Relaxed structures from a DFT study of SiBr3CH3 adsorbed on Si-terminated C49-TiSi2(021) (axes a < c < b)

They can include metastable forms and reference structures, such as a clean host or a free molecule. Learned potentials proposed many of the starting structures, and made any amorphous part.

A slab (Br3CH3Si61Ti30), relaxed in rev-vdW-DF2 with the first 50 atoms held:
98
Lattice="11.7086 0 0 -1.6479 11.592 0 0 0 27.5" pbc="T T F"
Si 1.822 2.099 6
Si 10.859 4.418 6
Si 8.188 6.736 6
Si 5.517 9.055 6
Si 2.845 11.373 6
Si 8.806 2.053 6.371
Si 6.135 4.371 6.371
Si 3.464 6.689 6.371
Si 0.793 9.008 6.371
Si 9.83 11.326 6.371
Ti 7.108 0.096 7.026
Ti 4.437 2.414 7.026
Ti 1.766 4.732 7.026
Ti -0.906 7.051 7.026
Ti 8.132 9.369 7.026
Ti 11.299 2.226 7.299
Ti 8.627 4.544 7.299
Ti 5.956 6.863 7.299
Ti 3.285 9.181 7.299
Ti 0.614 11.499 7.299
Si 9.6 0.269 7.954
Si 6.929 2.587 7.954
Si 4.258 4.906 7.954
Si 1.586 7.224 7.954
Si -1.085 9.543 7.954
Si 4.876 0.222 8.325
Si 2.205 2.541 8.325
Si -0.466 4.859 8.325
Si 8.571 7.177 8.325
Si 5.9 9.496 8.325
Si 0.732 0.844 9.162
Si 9.77 3.162 9.162
Si 7.098 5.481 9.162
Si 4.427 7.799 9.162
Si 1.756 10.117 9.162
Si 7.717 0.797 9.533
Si 5.045 3.115 9.533
Si 2.374 5.434 9.533
Si -0.297 7.752 9.533
Si 8.74 10.07 9.533
Ti 3.347 1.158 10.188
Ti 0.676 3.477 10.188
Ti 9.713 5.795 10.188
Ti 7.042 8.114 10.188
Ti 4.371 10.432 10.188
Ti 10.209 0.97 10.46
Ti 7.538 3.289 10.46
Ti 4.866 5.607 10.46
Ti 2.195 7.926 10.46
Ti -0.476 10.244 10.46
Si 5.843 1.338 11.135
Si 3.172 3.657 11.136
Si 0.502 5.973 11.136
Si 9.54 8.291 11.134
Si 6.866 10.611 11.134
Si 1.149 1.324 11.517
Si 10.185 3.642 11.517
Si 7.515 5.96 11.516
Si 4.843 8.279 11.515
Si 2.172 10.597 11.516
Si 8.715 1.947 12.327
Si 6.044 4.266 12.326
Si 3.371 6.584 12.323
Si 0.702 8.903 12.327
Si 9.74 11.222 12.327
Si 3.925 1.826 12.811
Si 1.253 4.143 12.815
Si 10.291 6.462 12.812
Si 7.627 8.778 12.803
Si 4.946 11.099 12.817
Ti 11.251 2.17 13.338
Ti 8.578 4.489 13.34
Ti 5.909 6.81 13.337
Ti 3.237 9.123 13.335
Ti 0.566 11.445 13.339
Ti 6.461 2.047 13.615
Ti 3.79 4.369 13.615
Ti 1.117 6.686 13.617
Ti 10.157 9.003 13.612
Ti 7.484 11.32 13.609
Si 5.825 9.392 14.347
Si 4.786 0.133 14.365
Si 2.124 2.446 14.368
Si -0.551 4.764 14.367
Si 8.491 7.083 14.367
Si 8.886 2.141 14.643
Si 6.215 4.462 14.643
Si 3.541 6.781 14.642
Si 0.874 9.101 14.645
Si 9.909 11.418 14.644
H 7.758 9.467 16.896
Br 5.67 6.78 17.718
Br 4.428 10.176 17.792
C 7.709 9.438 17.995
H 8.491 8.763 18.373
H 7.881 10.45 18.39
Si 6.044 8.83 18.534
Br 5.919 8.728 20.75

A slab (Br3CH3Si61Ti30), relaxed in rev-vdW-DF2 with the first 50 atoms held:
98
Lattice="11.7086 0 0 -1.6479 11.592 0 0 0 27.5" pbc="T T F"
Si 1.822 2.099 6
Si 10.859 4.418 6
Si 8.188 6.736 6
Si 5.517 9.055 6
Si 2.845 11.373 6
Si 8.806 2.053 6.371
Si 6.135 4.371 6.371
Si 3.464 6.689 6.371
Si 0.793 9.008 6.371
Si 9.83 11.326 6.371
Ti 7.108 0.096 7.026
Ti 4.437 2.414 7.026
Ti 1.766 4.732 7.026
Ti -0.906 7.051 7.026
Ti 8.132 9.369 7.026
Ti 11.299 2.226 7.299
Ti 8.627 4.544 7.299
Ti 5.956 6.863 7.299
Ti 3.285 9.181 7.299
Ti 0.614 11.499 7.299
Si 9.6 0.269 7.954
Si 6.929 2.587 7.954
Si 4.258 4.906 7.954
Si 1.586 7.224 7.954
Si -1.085 9.543 7.954
Si 4.876 0.222 8.325
Si 2.205 2.541 8.325
Si -0.466 4.859 8.325
Si 8.571 7.177 8.325
Si 5.9 9.496 8.325
Si 0.732 0.844 9.162
Si 9.77 3.162 9.162
Si 7.098 5.481 9.162
Si 4.427 7.799 9.162
Si 1.756 10.117 9.162
Si 7.717 0.797 9.533
Si 5.045 3.115 9.533
Si 2.374 5.434 9.533
Si -0.297 7.752 9.533
Si 8.74 10.07 9.533
Ti 3.347 1.158 10.188
Ti 0.676 3.477 10.188
Ti 9.713 5.795 10.188
Ti 7.042 8.114 10.188
Ti 4.371 10.432 10.188
Ti 10.209 0.97 10.46
Ti 7.538 3.289 10.46
Ti 4.866 5.607 10.46
Ti 2.195 7.926 10.46
Ti -0.476 10.244 10.46
Si 5.845 1.336 11.134
Si 3.172 3.655 11.133
Si 0.5 5.975 11.134
Si 9.538 8.294 11.135
Si 6.869 10.61 11.136
Si 1.148 1.323 11.516
Si 10.186 3.642 11.517
Si 7.515 5.96 11.517
Si 4.843 8.279 11.517
Si 2.172 10.597 11.517
Si 8.716 1.948 12.327
Si 6.045 4.266 12.328
Si 3.373 6.585 12.327
Si 0.702 8.903 12.327
Si 9.738 11.221 12.325
Si 3.929 1.822 12.809
Si 1.251 4.145 12.811
Si 10.29 6.463 12.808
Si 7.619 8.779 12.814
Si 4.95 11.098 12.809
Ti 11.251 2.168 13.338
Ti 8.581 4.488 13.341
Ti 5.908 6.807 13.338
Ti 3.236 9.127 13.341
Ti 0.563 11.445 13.338
Ti 6.46 2.047 13.613
Ti 3.789 4.365 13.608
Ti 1.117 6.684 13.613
Ti 10.155 9.003 13.614
Ti 7.484 11.321 13.615
Si 2.124 2.444 14.347
Si 4.803 0.124 14.365
Si -0.554 4.774 14.364
Si 8.489 7.081 14.366
Si 5.815 9.401 14.366
Si 8.884 2.142 14.644
Si 6.214 4.463 14.645
Si 3.543 6.779 14.644
Si 0.87 9.097 14.644
Si 9.907 11.414 14.643
H 3.187 3.433 17.112
Br 2.454 0.059 17.685
Br -0.158 2.556 17.681
C 3.075 3.324 18.202
Si 1.819 2.011 18.565
H 4.044 3.042 18.639
H 2.747 4.282 18.631
Br 1.561 1.744 20.755

A slab (Br3CH3Si61Ti30), relaxed in rev-vdW-DF2 with the first 50 atoms held:
98
Lattice="11.7086 0 0 -1.6479 11.592 0 0 0 27.5" pbc="T T F"
Si 1.822 2.099 6
Si 10.859 4.418 6
Si 8.188 6.736 6
Si 5.517 9.055 6
Si 2.845 11.373 6
Si 8.806 2.053 6.371
Si 6.135 4.371 6.371
Si 3.464 6.689 6.371
Si 0.793 9.008 6.371
Si 9.83 11.326 6.371
Ti 7.108 0.096 7.026
Ti 4.437 2.414 7.026
Ti 1.766 4.732 7.026
Ti -0.906 7.051 7.026
Ti 8.132 9.369 7.026
Ti 11.299 2.226 7.299
Ti 8.627 4.544 7.299
Ti 5.956 6.863 7.299
Ti 3.285 9.181 7.299
Ti 0.614 11.499 7.299
Si 9.6 0.269 7.954
Si 6.929 2.587 7.954
Si 4.258 4.906 7.954
Si 1.586 7.224 7.954
Si -1.085 9.543 7.954
Si 4.876 0.222 8.325
Si 2.205 2.541 8.325
Si -0.466 4.859 8.325
Si 8.571 7.177 8.325
Si 5.9 9.496 8.325
Si 0.732 0.844 9.162
Si 9.77 3.162 9.162
Si 7.098 5.481 9.162
Si 4.427 7.799 9.162
Si 1.756 10.117 9.162
Si 7.717 0.797 9.533
Si 5.045 3.115 9.533
Si 2.374 5.434 9.533
Si -0.297 7.752 9.533
Si 8.74 10.07 9.533
Ti 3.347 1.158 10.188
Ti 0.676 3.477 10.188
Ti 9.713 5.795 10.188
Ti 7.042 8.114 10.188
Ti 4.371 10.432 10.188
Ti 10.209 0.97 10.46
Ti 7.538 3.289 10.46
Ti 4.866 5.607 10.46
Ti 2.195 7.926 10.46
Ti -0.476 10.244 10.46
Si 5.842 1.337 11.134
Si 3.172 3.656 11.135
Si 0.501 5.975 11.136
Si 9.54 8.292 11.136
Si 6.869 10.61 11.134
Si 1.148 1.323 11.516
Si 10.187 3.643 11.517
Si 7.514 5.96 11.517
Si 4.844 8.279 11.516
Si 2.172 10.597 11.515
Si 8.716 1.948 12.327
Si 6.044 4.266 12.327
Si 3.373 6.584 12.326
Si 0.7 8.903 12.323
Si 9.739 11.221 12.327
Si 3.922 1.825 12.817
Si 1.253 4.145 12.81
Si 10.291 6.461 12.815
Si 7.62 8.78 12.813
Si 4.956 11.096 12.802
Ti 11.252 2.171 13.339
Ti 8.579 4.489 13.338
Ti 5.907 6.808 13.34
Ti 3.237 9.129 13.337
Ti 0.565 11.441 13.335
Ti 6.46 2.046 13.609
Ti 3.789 4.365 13.615
Ti 1.119 6.687 13.614
Ti 10.155 9.004 13.617
Ti 7.486 11.321 13.612
Si 4.802 0.118 14.347
Si 2.114 2.453 14.365
Si -0.547 4.764 14.368
Si 8.487 7.082 14.367
Si 5.819 9.402 14.368
Si 8.886 2.145 14.644
Si 6.215 4.46 14.643
Si 3.544 6.78 14.643
Si 0.87 9.099 14.642
Si 9.911 11.419 14.645
H 6.678 0.228 16.907
Br 3.011 9.081 17.721
Br 3.322 0.849 17.775
C 6.621 0.202 18.007
H 6.76 1.221 18.398
H 5.771 11.145 18.394
Si 3.321 11.141 18.534
Br 3.181 11.043 20.75

A slab (Br3CH3Si61Ti30), relaxed in rev-vdW-DF2 with the first 50 atoms held:
98
Lattice="11.7086 0 0 -1.6479 11.592 0 0 0 27.5" pbc="T T F"
Si 1.822 2.099 6
Si 10.859 4.418 6
Si 8.188 6.736 6
Si 5.517 9.055 6
Si 2.845 11.373 6
Si 8.806 2.053 6.371
Si 6.135 4.371 6.371
Si 3.464 6.689 6.371
Si 0.793 9.008 6.371
Si 9.83 11.326 6.371
Ti 7.108 0.096 7.026
Ti 4.437 2.414 7.026
Ti 1.766 4.732 7.026
Ti -0.906 7.051 7.026
Ti 8.132 9.369 7.026
Ti 11.299 2.226 7.299
Ti 8.627 4.544 7.299
Ti 5.956 6.863 7.299
Ti 3.285 9.181 7.299
Ti 0.614 11.499 7.299
Si 9.6 0.269 7.954
Si 6.929 2.587 7.954
Si 4.258 4.906 7.954
Si 1.586 7.224 7.954
Si -1.085 9.543 7.954
Si 4.876 0.222 8.325
Si 2.205 2.541 8.325
Si -0.466 4.859 8.325
Si 8.571 7.177 8.325
Si 5.9 9.496 8.325
Si 0.732 0.844 9.162
Si 9.77 3.162 9.162
Si 7.098 5.481 9.162
Si 4.427 7.799 9.162
Si 1.756 10.117 9.162
Si 7.717 0.797 9.533
Si 5.045 3.115 9.533
Si 2.374 5.434 9.533
Si -0.297 7.752 9.533
Si 8.74 10.07 9.533
Ti 3.347 1.158 10.188
Ti 0.676 3.477 10.188
Ti 9.713 5.795 10.188
Ti 7.042 8.114 10.188
Ti 4.371 10.432 10.188
Ti 10.209 0.97 10.46
Ti 7.538 3.289 10.46
Ti 4.866 5.607 10.46
Ti 2.195 7.926 10.46
Ti -0.476 10.244 10.46
Si 5.844 1.336 11.134
Si 3.172 3.657 11.134
Si 0.501 5.975 11.136
Si 9.54 8.292 11.136
Si 6.868 10.61 11.135
Si 1.148 1.324 11.516
Si 10.186 3.641 11.517
Si 7.515 5.961 11.517
Si 4.843 8.278 11.516
Si 2.172 10.597 11.515
Si 8.715 1.947 12.327
Si 6.044 4.267 12.328
Si 3.373 6.584 12.327
Si 0.702 8.901 12.323
Si 9.739 11.221 12.326
Si 3.922 1.831 12.802
Si 1.254 4.143 12.813
Si 10.291 6.461 12.815
Si 7.622 8.779 12.81
Si 4.949 11.095 12.817
Ti 11.251 2.17 13.34
Ti 8.579 4.489 13.338
Ti 5.908 6.808 13.339
Ti 3.234 9.125 13.335
Ti 0.568 11.445 13.337
Ti 6.459 2.047 13.609
Ti 3.789 4.368 13.612
Ti 1.119 6.684 13.617
Ti 10.158 9.004 13.614
Ti 7.483 11.321 13.615
Si 4.784 0.134 14.347
Si 2.124 2.447 14.368
Si -0.549 4.762 14.367
Si 8.489 7.084 14.368
Si 5.825 9.393 14.365
Si 8.883 2.143 14.643
Si 6.215 4.462 14.644
Si 3.544 6.782 14.645
Si 0.872 9.097 14.642
Si 9.908 11.418 14.643
H 4.649 2.009 16.915
Br 0.568 11.217 17.717
Br 4.081 10.36 17.776
C 4.632 1.945 18.014
H 5.621 2.221 18.407
H 3.878 2.644 18.403
Si 4.212 0.217 18.536
Br 4.13 0.06 20.751

A slab (Br3CH3Si61Ti30), relaxed in rev-vdW-DF2 with the first 50 atoms held:
98
Lattice="11.7086 0 0 -1.6479 11.592 0 0 0 27.5" pbc="T T F"
Si 1.822 2.099 6
Si 10.859 4.418 6
Si 8.188 6.736 6
Si 5.517 9.055 6
Si 2.845 11.373 6
Si 8.806 2.053 6.371
Si 6.135 4.371 6.371
Si 3.464 6.689 6.371
Si 0.793 9.008 6.371
Si 9.83 11.326 6.371
Ti 7.108 0.096 7.026
Ti 4.437 2.414 7.026
Ti 1.766 4.732 7.026
Ti -0.906 7.051 7.026
Ti 8.132 9.369 7.026
Ti 11.299 2.226 7.299
Ti 8.627 4.544 7.299
Ti 5.956 6.863 7.299
Ti 3.285 9.181 7.299
Ti 0.614 11.499 7.299
Si 9.6 0.269 7.954
Si 6.929 2.587 7.954
Si 4.258 4.906 7.954
Si 1.586 7.224 7.954
Si -1.085 9.543 7.954
Si 4.876 0.222 8.325
Si 2.205 2.541 8.325
Si -0.466 4.859 8.325
Si 8.571 7.177 8.325
Si 5.9 9.496 8.325
Si 0.732 0.844 9.162
Si 9.77 3.162 9.162
Si 7.098 5.481 9.162
Si 4.427 7.799 9.162
Si 1.756 10.117 9.162
Si 7.717 0.797 9.533
Si 5.045 3.115 9.533
Si 2.374 5.434 9.533
Si -0.297 7.752 9.533
Si 8.74 10.07 9.533
Ti 3.347 1.158 10.188
Ti 0.676 3.477 10.188
Ti 9.713 5.795 10.188
Ti 7.042 8.114 10.188
Ti 4.371 10.432 10.188
Ti 10.209 0.97 10.46
Ti 7.538 3.289 10.46
Ti 4.866 5.607 10.46
Ti 2.195 7.926 10.46
Ti -0.476 10.244 10.46
Si 5.846 1.336 11.134
Si 3.171 3.655 11.134
Si 0.501 5.975 11.135
Si 9.538 8.294 11.136
Si 6.868 10.61 11.136
Si 1.149 1.323 11.515
Si 10.185 3.642 11.516
Si 7.515 5.961 11.517
Si 4.843 8.279 11.517
Si 2.173 10.597 11.516
Si 8.716 1.948 12.327
Si 6.045 4.266 12.327
Si 3.373 6.584 12.327
Si 0.702 8.903 12.326
Si 9.737 11.221 12.323
Si 3.932 1.823 12.803
Si 1.251 4.143 12.817
Si 10.29 6.463 12.81
Si 7.619 8.78 12.815
Si 4.948 11.098 12.813
Ti 11.251 2.167 13.335
Ti 8.58 4.489 13.339
Ti 5.908 6.807 13.338
Ti 3.236 9.126 13.34
Ti 0.566 11.447 13.337
Ti 6.462 2.048 13.612
Ti 3.789 4.364 13.61
Ti 1.118 6.684 13.616
Ti 10.156 9.006 13.614
Ti 7.483 11.322 13.617
Si 2.13 2.437 14.347
Si 4.796 0.128 14.367
Si -0.557 4.77 14.365
Si 8.49 7.083 14.368
Si 5.815 9.401 14.367
Si 8.887 2.145 14.645
Si 6.215 4.463 14.644
Si 3.543 6.778 14.643
Si 0.873 9.098 14.643
Si 9.907 11.418 14.642
H 4.039 2.519 16.899
Br 0.327 11.41 17.721
Br 0.697 3.2 17.785
C 3.986 2.496 17.999
H 4.774 1.832 18.383
H 4.145 3.512 18.388
Si 2.325 1.872 18.534
Br 2.195 1.774 20.75
